Relaxed structures from a DFT study of an adlayer of iPr-dad on Co(0001)

They can include metastable forms and reference structures, such as a clean host or a free molecule. Learned potentials proposed many of the starting structures, and made any amorphous part.

A slab (C24Co100H48N6, net moment 162.2 μB), relaxed in rev-vdW-DF2 with the first 50 atoms held:
178
Lattice="12.3913 0 0 -6.1956 10.7311 0 0 0 27.5" pbc="T T F"
Co 0 1.431 6
Co 2.478 1.431 6
Co 4.956 1.431 6
Co 7.435 1.431 6
Co 9.913 1.431 6
Co -1.239 3.577 6
Co 1.239 3.577 6
Co 3.717 3.577 6
Co 6.196 3.577 6
Co 8.674 3.577 6
Co -2.478 5.723 6
Co 0 5.723 6
Co 2.478 5.723 6
Co 4.957 5.723 6
Co 7.435 5.723 6
Co -3.717 7.87 6
Co -1.239 7.87 6
Co 1.239 7.87 6
Co 3.717 7.87 6
Co 6.196 7.87 6
Co -4.957 10.016 6
Co -2.478 10.016 6
Co 0 10.016 6
Co 2.478 10.016 6
Co 4.957 10.016 6
Co 1.239 0.715 8.001
Co 3.717 0.715 8.001
Co 6.196 0.715 8.001
Co 8.674 0.715 8.001
Co 11.152 0.715 8.001
Co 0 2.862 8.001
Co 2.478 2.862 8.001
Co 4.957 2.862 8.001
Co 7.435 2.862 8.001
Co 9.913 2.862 8.001
Co -1.239 5.008 8.001
Co 1.239 5.008 8.001
Co 3.717 5.008 8.001
Co 6.196 5.008 8.001
Co 8.674 5.008 8.001
Co -2.478 7.154 8.001
Co 0 7.154 8.001
Co 2.478 7.154 8.001
Co 4.957 7.154 8.001
Co 7.435 7.154 8.001
Co -3.717 9.3 8.001
Co -1.239 9.3 8.001
Co 1.239 9.3 8.001
Co 3.717 9.3 8.001
Co 6.196 9.3 8.001
Co 2.474 1.448 10.047
Co 7.411 1.424 10.035
Co 9.917 1.418 10.032
Co -1.232 3.584 10.028
Co 1.256 3.568 10.025
Co 3.732 3.566 10.04
Co 6.182 3.571 10.038
Co 8.677 3.591 10.03
Co -0.004 5.723 10.042
Co 2.487 5.725 10.014
Co 4.964 5.746 10.037
Co -3.745 7.856 9.984
Co 1.226 7.859 10.033
Co 6.184 7.858 10.047
Co -4.942 10.05 9.97
Co -2.454 9.984 9.979
Co 2.486 10.007 10.04
Co 4.929 10.012 10.043
Co -0.007 1.412 10.058
Co 4.959 1.443 10.062
Co -2.463 5.706 10.05
Co 7.455 5.728 10.068
Co -1.223 7.854 10.059
Co 3.726 7.886 10.063
Co -0.019 10.026 10.065
Co 3.715 0.551 11.91
Co 8.625 0.739 11.939
Co 9.925 2.82 11.926
Co -0.014 2.869 11.938
Co 7.463 2.89 11.935
Co 1.263 5.009 11.937
Co 3.733 5.021 11.94
Co 6.207 4.975 11.945
Co -2.623 7.193 11.931
Co 2.488 7.152 11.947
Co -3.728 9.294 11.854
Co 1.253 9.316 11.929
Co 6.308 9.408 11.88
Co 2.512 2.904 12.039
Co -1.195 4.978 12.049
Co 11.099 0.693 12.057
Co 1.261 0.819 12.087
Co 6.183 0.764 12.09
Co 4.963 2.871 12.097
Co 8.732 4.962 12.085
Co 0.037 7.123 12.073
Co 7.342 7.148 12.067
Co 4.931 7.16 12.091
Co -1.197 9.207 12.07
Co 3.675 9.31 12.124
N -2.284 5.138 13.643
C 2.904 0.752 13.727
N 5.271 1.726 13.696
N 2.192 1.969 13.699
N 6.072 7.475 13.672
N -0.719 7.896 13.699
C 6.6 8.767 13.729
C 5.862 10.046 13.72
N 4.475 10.223 13.712
C 4.373 0.655 13.775
C -2.83 6.419 13.78
C -2.1 7.7 13.791
H 8.365 1.017 14.044
H 0.234 0.101 14.238
H 8.622 6.482 14.344
H 1.922 7.632 14.325
H -2.669 8.466 14.345
H -4.834 8.876 14.268
H -1.484 10.506 14.338
H -3.75 10.656 14.305
H 0.88 4.297 14.396
H 10.48 3.301 14.494
H 7.985 3.835 14.536
H 5.211 4.169 14.535
H 2.637 4.532 14.476
H 3.959 6.126 14.594
H 0.304 9.469 14.634
H 6.958 2.309 14.744
H 6.399 5.701 14.708
C -2.32 4.267 14.845
C 10.205 0.246 14.908
C 8.715 0.412 14.908
H 10.669 1.249 14.861
C 6.016 6.703 14.947
C -0.011 8.445 14.901
H 2.036 10.161 14.858
C 5.898 2.176 14.974
C 1.981 2.555 15.049
C 1.786 4.053 14.98
C 1.246 7.638 15.197
H -0.099 2.062 15.402
C 5.338 3.521 15.413
C 8.662 4.053 15.375
H 0.996 6.598 15.442
C 4.557 6.604 15.383
H 4.152 7.613 15.53
H 2.927 2.358 15.584
H -0.495 5.202 15.591
H 8.396 0.927 15.824
H 6.225 0.222 15.931
C 0.88 1.893 15.869
H 4.363 3.416 15.905
H 8.296 4.946 15.903
H 7.912 7.413 15.864
H 1.045 0.811 15.979
H 1.684 4.475 15.992
C -1.448 4.824 15.969
C 5.771 1.194 16.137
H 8.644 3.216 16.09
H 6.021 4 16.131
C 6.846 7.28 16.1
H 1.787 8.078 16.051
H -1.742 9.193 16.062
C -0.882 8.515 16.16
C 4.438 10.323 16.225
H 4.45 6.034 16.32
H 5.513 10.106 16.253
H 4.716 1.038 16.415
H -1.257 7.52 16.432
H 6.449 8.25 16.433
H 3.889 9.386 16.395
H -1.974 5.646 16.479
H -1.247 4.043 16.72
H 0.858 2.326 16.882
H 6.282 1.623 17.014
H 6.781 6.588 16.953
H -0.27 8.885 16.996
H 10.407 0.275 17.059

A slab (C32Co100H64N8, net moment 162.6 μB), relaxed in rev-vdW-DF2 with the first 50 atoms held:
204
Lattice="12.3913 0 0 -6.1956 10.7311 0 0 0 27.5" pbc="T T F"
Co 0 1.431 6
Co 2.478 1.431 6
Co 4.956 1.431 6
Co 7.435 1.431 6
Co 9.913 1.431 6
Co -1.239 3.577 6
Co 1.239 3.577 6
Co 3.717 3.577 6
Co 6.196 3.577 6
Co 8.674 3.577 6
Co -2.478 5.723 6
Co 0 5.723 6
Co 2.478 5.723 6
Co 4.957 5.723 6
Co 7.435 5.723 6
Co -3.717 7.87 6
Co -1.239 7.87 6
Co 1.239 7.87 6
Co 3.717 7.87 6
Co 6.196 7.87 6
Co -4.957 10.016 6
Co -2.478 10.016 6
Co 0 10.016 6
Co 2.478 10.016 6
Co 4.957 10.016 6
Co 1.239 0.715 8.001
Co 3.717 0.715 8.001
Co 6.196 0.715 8.001
Co 8.674 0.715 8.001
Co 11.152 0.715 8.001
Co 0 2.862 8.001
Co 2.478 2.862 8.001
Co 4.957 2.862 8.001
Co 7.435 2.862 8.001
Co 9.913 2.862 8.001
Co -1.239 5.008 8.001
Co 1.239 5.008 8.001
Co 3.717 5.008 8.001
Co 6.196 5.008 8.001
Co 8.674 5.008 8.001
Co -2.478 7.154 8.001
Co 0 7.154 8.001
Co 2.478 7.154 8.001
Co 4.957 7.154 8.001
Co 7.435 7.154 8.001
Co -3.717 9.3 8.001
Co -1.239 9.3 8.001
Co 1.239 9.3 8.001
Co 3.717 9.3 8.001
Co 6.196 9.3 8.001
Co -0.019 1.446 9.998
Co 2.482 1.419 10.012
Co 4.944 1.413 10.008
Co 7.454 1.406 10.046
Co -1.269 3.556 9.997
Co 1.242 3.594 10.014
Co 3.693 3.572 10.029
Co 6.193 3.599 10.018
Co -2.509 5.747 9.998
Co 0.039 5.743 10.006
Co 2.493 5.719 10.033
Co 1.248 7.872 10.021
Co 3.736 7.886 10.002
Co -4.972 10 10.014
Co -2.473 10.014 10.044
Co -0.01 9.991 10.016
Co 9.873 1.435 10.087
Co 8.682 3.585 10.053
Co 4.985 5.735 10.053
Co 7.431 5.725 10.062
Co -1.223 7.848 10.082
Co -3.688 7.862 10.051
Co 6.222 7.908 10.06
Co 2.492 10.044 10.054
Co 4.994 10.017 10.063
Co -1.199 5.012 11.811
Co 1.158 0.702 11.888
Co 6.154 0.663 11.908
Co 4.971 2.8 11.917
Co 7.413 2.822 11.91
Co -0.043 2.87 11.914
Co 2.55 7.192 11.907
Co 5.002 7.227 11.948
Co 1.247 9.291 11.937
Co 11.124 0.746 11.962
Co 2.39 2.765 11.99
Co 1.275 5.033 12.025
Co 3.756 5.011 11.972
Co 8.664 4.984 12.034
Co 7.472 7.163 11.98
Co -3.794 9.306 11.963
Co -1.247 9.252 12.023
Co 3.769 9.327 11.952
Co 3.667 0.696 12.055
Co 9.88 2.903 12.134
Co 6.218 4.996 12.102
Co -2.384 7.141 12.126
Co 0.134 7.141 12.083
Co 8.627 0.674 12.266
Co 6.191 9.423 12.584
C 4.261 3.785 13.547
N 3.107 1.734 13.638
C -1.915 5.261 13.647
H 3.171 4.088 13.688
N 9.538 4.205 13.666
N 5.155 4.813 13.749
C -0.494 4.896 13.66
N 0.495 5.897 13.718
N -2.003 8.447 13.672
C 4.37 2.355 13.768
H 4.439 7.519 13.761
C -3.125 9.27 13.826
C -4.444 8.675 13.901
H 7.989 7.559 14.042
H -0.3 3.937 14.15
H 0.51 2.297 14.221
H -2.182 6.182 14.187
H 2.399 7.657 14.243
N 8.504 0.571 14.264
H 6.806 1.676 14.309
H 0.412 9.719 14.331
H 3.722 9.822 14.302
H 10.576 1.753 14.405
H 6.093 7.152 14.363
N 6.858 9.38 14.417
H -2.968 10.19 14.386
H 5.062 1.996 14.536
C 5.035 7.076 14.602
H 11.704 0.444 14.727
H 7.123 5.154 14.682
H 3.542 5.642 14.682
C 4.624 5.668 14.824
H -0.505 7.561 14.758
H 1.911 0.505 14.852
C 7.593 1.23 14.929
C 2.371 1.499 14.914
H 8.344 3.07 14.882
H 1.633 3.51 14.889
H 2.04 5.178 14.946
C -1.188 8.399 14.912
H -1.025 10.562 14.936
C 1.241 2.499 15.02
C 8.915 3.994 14.986
C 1.26 5.953 14.996
C 3.418 10.635 14.99
C 10.77 0.9 15.072
C -0.389 9.677 15.081
C 1.944 7.287 15.181
C 7.968 5.103 15.375
H 8.506 6.058 15.367
H 4.793 7.707 15.457
H 1.24 8.047 15.52
H -1.54 3.334 15.806
H 2.722 7.192 15.949
H 5.428 9.332 15.898
C 6.517 9.273 15.873
H 0.735 2.451 15.996
H 6.946 7.092 16.039
H 10.897 1.272 16.098
C 9.944 3.856 16.116
H -2.633 7.257 16.115
H 0.039 9.747 16.093
H 4.044 0.871 16.217
C 3.248 1.624 16.16
H 3.732 2.608 16.2
H 5.25 4.06 16.175
C 4.871 5.09 16.237
C -2.018 8.164 16.173
H 0.119 4.586 16.282
C 0.46 5.623 16.261
C 7.454 1.485 16.352
H 7.599 4.936 16.398
H -0.41 6.275 16.392
H -2.681 9.018 16.369
C 3.1 9.996 16.36
H 0.52 0.662 16.498
H -2.162 4.848 16.491
H 3.637 9.046 16.462
H 2.036 9.768 16.484
C 6.946 8 16.631
N 6.356 2.016 16.774
H 3.923 5.072 16.802
H 5.589 5.679 16.819
C -5.389 10.391 16.811
H -4.303 10.346 16.949
H 8.288 1.256 17.026
H 9.5 3.303 16.958
H -1.348 8.066 17.042
H 2.623 1.534 17.058
H 1.124 5.769 17.13
H -4.448 8.118 17.069
H 3.424 10.63 17.199
H 6.244 7.851 17.469
H -5.847 10.207 17.798
C 6.175 2.201 18.219
H 5.28 2.839 18.325
H 5.026 0.349 18.355
H 7.561 3.87 18.45
H 6.74 0.183 18.817
C 5.861 0.846 18.869
H 8.252 2.295 18.928
C 7.336 2.905 18.928
H 5.59 0.978 19.927
H 7.07 3.097 19.978

A slab (C32Co100H64N8, net moment 162.4 μB), relaxed in rev-vdW-DF2 with the first 50 atoms held:
204
Lattice="12.3913 0 0 -6.1956 10.7311 0 0 0 27.5" pbc="T T F"
Co 0 1.431 6
Co 2.478 1.431 6
Co 4.956 1.431 6
Co 7.435 1.431 6
Co 9.913 1.431 6
Co -1.239 3.577 6
Co 1.239 3.577 6
Co 3.717 3.577 6
Co 6.196 3.577 6
Co 8.674 3.577 6
Co -2.478 5.723 6
Co 0 5.723 6
Co 2.478 5.723 6
Co 4.957 5.723 6
Co 7.435 5.723 6
Co -3.717 7.87 6
Co -1.239 7.87 6
Co 1.239 7.87 6
Co 3.717 7.87 6
Co 6.196 7.87 6
Co -4.957 10.016 6
Co -2.478 10.016 6
Co 0 10.016 6
Co 2.478 10.016 6
Co 4.957 10.016 6
Co 1.239 0.715 8.001
Co 3.717 0.715 8.001
Co 6.196 0.715 8.001
Co 8.674 0.715 8.001
Co 11.152 0.715 8.001
Co 0 2.862 8.001
Co 2.478 2.862 8.001
Co 4.957 2.862 8.001
Co 7.435 2.862 8.001
Co 9.913 2.862 8.001
Co -1.239 5.008 8.001
Co 1.239 5.008 8.001
Co 3.717 5.008 8.001
Co 6.196 5.008 8.001
Co 8.674 5.008 8.001
Co -2.478 7.154 8.001
Co 0 7.154 8.001
Co 2.478 7.154 8.001
Co 4.957 7.154 8.001
Co 7.435 7.154 8.001
Co -3.717 9.3 8.001
Co -1.239 9.3 8.001
Co 1.239 9.3 8.001
Co 3.717 9.3 8.001
Co 6.196 9.3 8.001
Co 2.477 1.425 10.012
Co 4.945 1.418 10.006
Co 7.456 1.409 10.049
Co -0.016 1.455 10.008
Co -1.26 3.561 10.014
Co 3.696 3.576 10.027
Co 6.191 3.598 10.03
Co -2.5 5.722 10.016
Co 0.042 5.716 9.988
Co -3.708 7.851 10.036
Co -1.239 7.86 10.008
Co 1.269 7.884 9.993
Co 3.732 7.881 9.999
Co -4.98 10.003 10.019
Co -2.483 10.014 10.025
Co -0.012 9.994 10.012
Co 9.877 1.427 10.077
Co 1.248 3.607 10.067
Co 8.679 3.582 10.056
Co 2.478 5.712 10.06
Co 4.981 5.728 10.056
Co 7.429 5.71 10.081
Co 6.217 7.901 10.073
Co 2.489 10.049 10.053
Co 4.991 10.015 10.058
Co 1.176 0.705 11.897
Co 6.153 0.664 11.907
Co 4.959 2.796 11.928
Co 7.396 2.835 11.923
Co -1.174 5.047 11.857
Co 0.081 7.177 11.886
Co 2.511 7.202 11.921
Co 4.974 7.214 11.94
Co -3.769 9.296 11.942
Co 1.243 9.293 11.938
Co 3.748 9.325 11.94
Co 3.693 0.664 12.025
Co 11.129 0.742 11.955
Co 2.43 2.752 12.005
Co -0.025 2.885 11.952
Co 3.753 5.017 11.978
Co -2.39 7.121 11.986
Co 7.47 7.133 12
Co -1.268 9.243 12.001
Co 9.862 2.871 12.082
Co 8.689 4.96 12.078
Co 6.174 4.993 12.153
Co 8.618 0.667 12.273
Co 1.29 5.122 12.296
Co 6.165 9.377 12.451
C 4.06 3.691 13.589
N -2.005 8.245 13.593
N 3.192 1.53 13.656
N 9.655 4.083 13.665
C -0.294 4.4 13.688
N 4.837 4.83 13.726
C -1.632 4.96 13.748
C -4.459 8.488 13.737
C 4.392 2.277 13.759
H -0.337 3.276 13.786
H 7.937 7.346 13.844
C -3.124 9.04 13.817
H 2.998 3.845 13.89
H 3.607 7.464 13.956
H 5.38 7.303 14.102
N 0.846 5.052 14.17
N 6.828 9.19 14.246
N 8.449 0.49 14.27
H 0.553 1.818 14.313
H -1.79 5.879 14.316
H 3.64 9.717 14.282
H 6.793 1.661 14.357
H 0.549 9.522 14.368
H 10.573 1.608 14.458
H 5.119 1.996 14.529
H -0.376 7.421 14.501
H -2.963 9.894 14.468
C 4.42 7.08 14.6
H 7.109 4.686 14.688
H -0.972 10.364 14.673
H 2.065 0.206 14.824
H 11.645 0.263 14.803
H 3.17 5.401 14.797
C 4.25 5.614 14.838
H 1.652 7.514 14.768
C -1.107 8.191 14.765
C 2.487 1.21 14.923
H 8.622 2.813 14.9
H 1.556 3.166 14.901
C 7.567 1.17 14.955
C 9.065 3.805 14.993
C -0.362 9.504 14.981
C 3.343 10.512 14.993
C 10.719 0.745 15.124
C 1.291 2.119 15.067
H 8.386 5.805 15.223
C 7.983 4.792 15.345
C 0.725 5.67 15.518
H 6.649 6.818 15.529
H 4.392 7.644 15.531
H -0.34 5.899 15.653
C 1.513 6.962 15.709
C 6.478 8.996 15.68
H 5.394 9.122 15.731
H -1.371 3.266 15.852
H -2.501 6.935 15.913
C -1.856 7.812 16.047
H -0.091 9.645 16.04
H 0.835 2.033 16.062
C 10.095 3.779 16.129
H 4.219 0.598 16.156
H 10.833 1.105 16.157
C 3.373 1.298 16.16
C 4.712 5.097 16.206
H 2.493 6.769 16.153
C 6.851 7.622 16.23
H 3.795 2.304 16.271
H 4.556 4.012 16.272
C 2.981 9.836 16.332
C 7.534 1.455 16.383
H 7.671 4.668 16.394
H 5.765 5.283 16.41
H 0.978 7.608 16.419
H -2.486 8.649 16.384
H 3.463 8.856 16.405
H 1.905 9.662 16.435
H 0.594 0.288 16.519
H -2.04 4.797 16.459
H 7.915 7.588 16.493
H 2.101 4.377 16.664
C 1.071 4.755 16.712
C -5.336 9.981 16.709
H 0.389 3.906 16.808
H -4.245 9.889 16.783
N 6.535 2.084 16.898
H -1.143 7.597 16.857
H 8.42 1.203 16.972
H 9.661 3.259 16.997
H 4.121 5.58 17.002
H 2.77 1.098 17.055
H 6.278 7.431 17.151
H 3.326 10.417 17.2
H 0.977 5.362 17.629
H 6.64 9.705 17.693
C 6.58 2.459 18.312
H 6.599 3.569 18.312
H 4.402 2.472 18.45
H 8.737 2.319 18.752
H 5.159 0.938 18.944
C 5.262 2.035 18.971
C 7.771 1.962 19.137
H 7.798 0.86 19.172
H 5.238 2.359 20.022
H 7.676 2.327 20.169

A slab (C32Co100H64N8, net moment 162.3 μB), relaxed in rev-vdW-DF2 with the first 50 atoms held:
204
Lattice="12.3913 0 0 -6.1956 10.7311 0 0 0 27.5" pbc="T T F"
Co 0 1.431 6
Co 2.478 1.431 6
Co 4.956 1.431 6
Co 7.435 1.431 6
Co 9.913 1.431 6
Co -1.239 3.577 6
Co 1.239 3.577 6
Co 3.717 3.577 6
Co 6.196 3.577 6
Co 8.674 3.577 6
Co -2.478 5.723 6
Co 0 5.723 6
Co 2.478 5.723 6
Co 4.957 5.723 6
Co 7.435 5.723 6
Co -3.717 7.87 6
Co -1.239 7.87 6
Co 1.239 7.87 6
Co 3.717 7.87 6
Co 6.196 7.87 6
Co -4.957 10.016 6
Co -2.478 10.016 6
Co 0 10.016 6
Co 2.478 10.016 6
Co 4.957 10.016 6
Co 1.239 0.715 8.001
Co 3.717 0.715 8.001
Co 6.196 0.715 8.001
Co 8.674 0.715 8.001
Co 11.152 0.715 8.001
Co 0 2.862 8.001
Co 2.478 2.862 8.001
Co 4.957 2.862 8.001
Co 7.435 2.862 8.001
Co 9.913 2.862 8.001
Co -1.239 5.008 8.001
Co 1.239 5.008 8.001
Co 3.717 5.008 8.001
Co 6.196 5.008 8.001
Co 8.674 5.008 8.001
Co -2.478 7.154 8.001
Co 0 7.154 8.001
Co 2.478 7.154 8.001
Co 4.957 7.154 8.001
Co 7.435 7.154 8.001
Co -3.717 9.3 8.001
Co -1.239 9.3 8.001
Co 1.239 9.3 8.001
Co 3.717 9.3 8.001
Co 6.196 9.3 8.001
Co -0.018 1.438 9.994
Co 2.478 1.414 10.008
Co 4.939 1.412 10
Co 7.441 1.419 10.025
Co -1.262 3.549 9.979
Co 1.244 3.591 10.004
Co 3.698 3.565 10.012
Co 6.196 3.612 10.021
Co 8.683 3.583 10.045
Co -2.511 5.745 9.998
Co 0.037 5.747 9.99
Co 2.486 5.732 10.025
Co 3.737 7.878 10.002
Co -4.967 9.994 10.008
Co -2.467 10.014 10.045
Co 9.88 1.431 10.069
Co 4.989 5.724 10.051
Co 7.417 5.725 10.091
Co -3.692 7.852 10.055
Co -1.229 7.858 10.081
Co 1.256 7.9 10.06
Co 6.223 7.906 10.066
Co 0.008 9.974 10.06
Co 2.478 10.03 10.078
Co 4.995 10.018 10.051
Co -1.192 4.981 11.793
Co 1.162 0.682 11.881
Co 6.13 0.696 11.888
Co -0.034 2.85 11.899
Co 4.985 2.829 11.911
Co 7.409 2.841 11.91
Co 3.72 4.965 11.924
Co 2.569 7.184 11.93
Co 5.024 7.183 11.944
Co -3.772 9.307 11.946
Co 3.806 9.306 11.93
Co 11.119 0.744 11.957
Co 2.408 2.776 11.966
Co 1.26 5.022 11.998
Co 8.654 4.97 12.03
Co 0.108 7.149 12.029
Co 7.464 7.166 12.018
Co 3.657 0.723 12.052
Co 8.634 0.72 12.136
Co 9.893 2.89 12.102
Co -2.376 7.136 12.116
Co -1.274 9.266 12.057
Co 1.274 9.355 12.126
Co 6.205 5.036 12.277
Co 6.166 9.389 12.523
N 3.164 1.828 13.622
C 4.468 3.864 13.551
N 9.551 4.127 13.63
H 3.382 4.266 13.628
C -1.956 5.237 13.58
N 0.474 5.92 13.626
C -0.527 4.938 13.671
N -2.023 8.423 13.733
C 4.427 2.435 13.786
H 3.066 6.306 13.763
H 2.175 7.885 13.822
C -4.521 8.61 13.797
C -3.191 9.177 13.845
H 7.857 7.481 13.94
N 1.907 10.414 13.933
H 6.32 0.73 14.023
N 5.451 4.721 14.021
H -2.303 6.176 14.039
H 0.356 1.856 14.135
H -0.313 4.006 14.196
H 3.602 9.247 14.2
H 1.335 3.332 14.287
N 6.807 9.371 14.324
H 9.862 1.351 14.419
C 2.462 6.98 14.405
H -3.111 10.109 14.394
H 11.205 0.218 14.493
C 7.291 0.592 14.508
H 5.116 2.046 14.544
H 5.002 7.386 14.515
H -0.142 8.409 14.578
C 1.093 2.381 14.771
C 1.203 6.312 14.849
C 3.074 10.027 14.783
H 2.118 0.534 14.936
C 10.236 0.464 14.947
C 2.385 1.596 14.877
H 8.407 2.949 14.879
C 9.078 3.812 14.991
H 7.397 5.128 14.995
C -1.17 8.492 14.957
H -1.281 10.671 15.025
H 3.864 5.304 15.207
H 3.089 7.3 15.23
C 4.96 5.351 15.261
H 6.461 6.827 15.309
H 0.611 7.095 15.33
H -1.406 2.832 15.45
C 5.377 6.776 15.352
C 8.298 4.964 15.586
H 8.91 5.873 15.592
H 2.116 4.497 15.697
H -1.279 6.39 15.676
C -1.283 9.812 15.698
C 7.447 1.171 15.835
H 0.65 2.579 15.756
C 6.572 9.356 15.805
C 10.246 3.478 15.928
H 5.553 8.974 15.931
H 10.386 0.715 16.004
C 1.414 5.289 15.961
C -1.458 7.412 16.013
H -0.033 0.793 16.075
C 3.132 2.01 16.144
H 3.365 3.079 16.12
H 7.811 7.524 16.144
H 1.744 8.83 16.078
C 2.668 9.42 16.145
H 8.458 1.222 16.25
H 4.077 1.477 16.297
H 5.563 3.543 16.329
H -1.644 4.4 16.257
H 0.47 4.824 16.278
H 5.046 7.192 16.314
H -2.191 9.863 16.317
H -2.494 7.493 16.359
H -0.428 9.908 16.373
N 6.417 1.515 16.539
H 3.472 8.761 16.504
C 5.318 4.587 16.551
H 8.035 4.747 16.629
C -4.844 8.476 16.606
C -5.802 10.679 16.6
H 9.883 2.969 16.83
H 1.826 5.827 16.832
H -3.911 9.026 16.788
H 1.408 0.206 16.922
H -0.814 7.593 16.891
H 2.524 10.179 16.923
H 2.487 1.845 17.019
H 6.165 5.046 17.075
H 4.458 4.608 17.241
H 5.994 10.519 17.516
H 7.103 8.256 17.59
C 6.541 1.789 17.971
H 8.276 3.113 18.036
H 5.843 2.618 18.183
H 4.995 0.299 18.397
H 8.669 1.405 18.386
C 7.911 2.195 18.515
H 0.466 10.425 18.584
C 6.005 0.566 18.736
H 7.829 2.391 19.594
H 5.967 0.784 19.814

A slab (C32Co100H64N8, net moment 162.4 μB), relaxed in rev-vdW-DF2 with the first 50 atoms held:
204
Lattice="12.3913 0 0 -6.1956 10.7311 0 0 0 27.5" pbc="T T F"
Co 0 1.431 6
Co 2.478 1.431 6
Co 4.956 1.431 6
Co 7.435 1.431 6
Co 9.913 1.431 6
Co -1.239 3.577 6
Co 1.239 3.577 6
Co 3.717 3.577 6
Co 6.196 3.577 6
Co 8.674 3.577 6
Co -2.478 5.723 6
Co 0 5.723 6
Co 2.478 5.723 6
Co 4.957 5.723 6
Co 7.435 5.723 6
Co -3.717 7.87 6
Co -1.239 7.87 6
Co 1.239 7.87 6
Co 3.717 7.87 6
Co 6.196 7.87 6
Co -4.957 10.016 6
Co -2.478 10.016 6
Co 0 10.016 6
Co 2.478 10.016 6
Co 4.957 10.016 6
Co 1.239 0.715 8.001
Co 3.717 0.715 8.001
Co 6.196 0.715 8.001
Co 8.674 0.715 8.001
Co 11.152 0.715 8.001
Co 0 2.862 8.001
Co 2.478 2.862 8.001
Co 4.957 2.862 8.001
Co 7.435 2.862 8.001
Co 9.913 2.862 8.001
Co -1.239 5.008 8.001
Co 1.239 5.008 8.001
Co 3.717 5.008 8.001
Co 6.196 5.008 8.001
Co 8.674 5.008 8.001
Co -2.478 7.154 8.001
Co 0 7.154 8.001
Co 2.478 7.154 8.001
Co 4.957 7.154 8.001
Co 7.435 7.154 8.001
Co -3.717 9.3 8.001
Co -1.239 9.3 8.001
Co 1.239 9.3 8.001
Co 3.717 9.3 8.001
Co 6.196 9.3 8.001
Co 2.477 1.426 10.014
Co 4.945 1.42 10.009
Co 7.456 1.409 10.049
Co -0.015 1.456 10.008
Co -1.26 3.562 10.015
Co 3.695 3.576 10.027
Co 6.189 3.598 10.031
Co -2.5 5.723 10.016
Co 0.041 5.717 9.989
Co -3.708 7.852 10.035
Co -1.239 7.862 10.008
Co 1.267 7.884 9.993
Co 3.731 7.882 9.997
Co -4.981 10.004 10.02
Co -2.484 10.016 10.026
Co -0.012 9.995 10.011
Co 9.878 1.428 10.075
Co 1.247 3.608 10.068
Co 8.679 3.582 10.054
Co 2.476 5.713 10.06
Co 4.979 5.728 10.055
Co 7.427 5.71 10.08
Co 6.216 7.901 10.072
Co 2.488 10.05 10.051
Co 4.99 10.016 10.057
Co 1.178 0.707 11.898
Co 6.154 0.666 11.907
Co 4.957 2.797 11.933
Co 7.393 2.838 11.921
Co -1.176 5.049 11.86
Co 0.08 7.18 11.887
Co 2.51 7.204 11.921
Co 4.974 7.214 11.937
Co -3.769 9.298 11.941
Co 1.243 9.296 11.937
Co 3.747 9.326 11.938
Co 3.692 0.667 12.032
Co 11.132 0.742 11.953
Co 2.427 2.755 12.007
Co -0.026 2.887 11.952
Co 3.749 5.019 11.976
Co -2.39 7.124 11.988
Co 7.469 7.133 11.997
Co -1.268 9.246 12.001
Co 9.862 2.871 12.079
Co 8.689 4.961 12.074
Co 6.168 4.996 12.153
Co 8.626 0.668 12.265
Co 1.285 5.127 12.304
Co 6.163 9.374 12.44
C 4.046 3.695 13.589
N -2.007 8.251 13.595
N 3.181 1.533 13.662
N 9.649 4.078 13.662
C -0.302 4.405 13.693
N 4.817 4.839 13.726
C -4.461 8.487 13.732
C 4.38 2.281 13.769
H -0.342 3.281 13.788
C -1.643 4.958 13.752
H 7.937 7.346 13.84
C -3.128 9.045 13.817
H 2.982 3.846 13.885
H 3.568 7.465 13.951
H 5.341 7.324 14.106
N 0.834 5.061 14.179
N 6.821 9.185 14.235
N 8.458 0.506 14.264
H 6.817 1.693 14.291
H 0.542 1.841 14.32
H -1.806 5.875 14.323
H 3.623 9.712 14.297
H 0.545 9.528 14.362
H 10.569 1.619 14.465
H 5.105 2.008 14.543
H -0.383 7.425 14.506
H -2.972 9.9 14.468
C 4.381 7.089 14.6
H 7.114 4.758 14.654
H -0.972 10.372 14.681
H 2.039 0.211 14.815
H 11.642 0.262 14.759
H 3.143 5.404 14.791
C 4.223 5.621 14.835
H 1.637 7.523 14.794
C -1.111 8.199 14.767
C 2.469 1.211 14.925
C 7.559 1.191 14.922
H 8.561 2.843 14.889
H 1.554 3.175 14.919
C 9.038 3.818 14.984
C -0.362 9.509 14.981
C 3.339 10.524 14.995
C 10.726 0.745 15.111
C 1.282 2.129 15.076
H 8.422 5.843 15.189
C 7.986 4.844 15.318
C 0.705 5.675 15.528
H 6.617 6.81 15.512
H 4.338 7.652 15.531
H -0.361 5.906 15.658
C 1.495 6.965 15.731
C 6.461 8.989 15.665
H 5.379 9.12 15.706
H -1.407 3.258 15.846
H -2.501 6.943 15.925
H -0.084 9.645 16.038
H 10.868 1.086 16.147
H 0.824 2.038 16.07
C 10.055 3.759 16.131
C -1.862 7.826 16.051
H 4.183 0.562 16.151
C 3.35 1.276 16.169
C 4.68 5.099 16.203
H 2.473 6.769 16.177
C 6.823 7.613 16.214
C 7.393 1.434 16.346
H 3.787 2.273 16.295
H 4.479 4.022 16.274
C 2.981 9.874 16.346
H 7.661 4.741 16.363
H 5.744 5.24 16.391
H 0.958 7.607 16.443
H -2.499 8.661 16.378
H 1.921 9.611 16.419
H 0.587 0.278 16.506
H -2.084 4.768 16.492
H 7.886 7.571 16.481
H 3.546 8.943 16.473
N 6.341 2.064 16.742
H 2.07 4.38 16.687
C 1.039 4.757 16.724
C -5.353 9.969 16.697
H 0.356 3.907 16.809
H -4.263 9.867 16.778
H -1.15 7.623 16.865
H 8.176 1.117 17.044
H 9.616 3.211 16.979
H 4.12 5.611 17.003
H 2.738 1.071 17.059
H 6.246 7.424 17.134
H 3.251 10.511 17.201
H 0.933 5.361 17.641
H 6.614 9.697 17.679
C 6.151 2.249 18.188
H 5.237 2.862 18.291
H 5.066 0.364 18.375
H 7.476 3.973 18.39
H 6.787 0.263 18.831
C 5.888 0.899 18.87
H 8.233 2.426 18.852
C 7.295 3.003 18.874
H 5.62 1.048 19.927
H 7.043 3.188 19.928
